Relaxed point defects in Zr4C3N (R-3m)

Each is one defect in a periodic cell, named by the atoms that it adds and removes. Nearby atoms may have rearranged, and its site needn't be the most stable one. Unless it was free, the lattice is the bulk crystal's, which may come from another functional.

One interstitial Co atom (C24CoN8Zr32), relaxed in r2SCAN with the lattice free:
65
Lattice="0 -1.9187 10.8856 6.6584 7.6849 -10.8839 0 15.3697 -21.7677" pbc="T T T"
C 5 20.168 -24.562
C 5.011 18.23 -21.815
Zr 3.332 17.298 -20.447
C 0.016 13.443 -19.013
C 6.649 13.443 -19.013
C 3.332 13.467 -19.014
C 4.999 16.33 -19.01
Zr 4.991 18.249 -17.757
Zr 3.332 15.38 -17.739
N 1.67 14.412 -16.352
N 4.995 14.412 -16.352
N 3.332 11.573 -16.303
N 3.332 17.294 -16.339
Zr 0.001 13.449 -14.972
Zr 3.332 13.46 -14.976
Zr 4.991 16.328 -14.97
Zr 1.631 10.588 -14.896
Zr 5.034 10.588 -14.896
C 1.666 12.491 -13.687
C 4.999 12.491 -13.687
C 3.332 15.377 -13.693
C 6.658 15.371 -13.682
Zr 0.013 11.52 -12.281
Zr 6.651 11.52 -12.281
Zr 3.332 11.554 -12.28
Zr 1.673 14.417 -12.275
Zr 4.991 14.417 -12.275
C 3.332 7.683 -10.87
C 1.664 10.585 -10.932
C 5 10.585 -10.932
C 0.026 13.45 -10.931
C 6.639 13.45 -10.931
C 3.332 13.467 -10.915
Zr 0.027 9.584 -9.573
Zr 6.638 9.584 -9.573
Zr 3.332 9.773 -9.647
Zr 1.689 12.52 -9.579
Zr 4.976 12.52 -9.579
Co 3.332 7.683 -8.477
C 1.643 8.658 -8.141
C 5.022 8.658 -8.141
Zr -0.001 7.694 -6.873
Zr 1.665 10.561 -6.866
Zr 5 10.561 -6.866
Zr 3.332 7.683 -6.356
N 0.001 9.613 -5.457
N 1.624 6.697 -5.418
N 5.041 6.697 -5.418
Zr 0.005 5.764 -4.088
Zr 3.332 5.713 -3.999
C 1.664 4.799 -2.795
C 3.332 7.686 -2.783
Zr 3.332 3.831 -1.37
Zr 1.668 6.72 -1.37
Zr 4.997 6.72 -1.37
C 1.654 2.86 -0.047
Zr 1.524 4.713 1.242
Zr 5.141 4.713 1.242
C 3.332 3.811 2.739
C 1.665 0.96 2.758
Zr 0.007 0.009 4.011
Zr 1.674 2.88 4.011
N 0.006 1.928 5.427
Zr 1.674 0.959 6.798
C 0.007 0.001 8.086
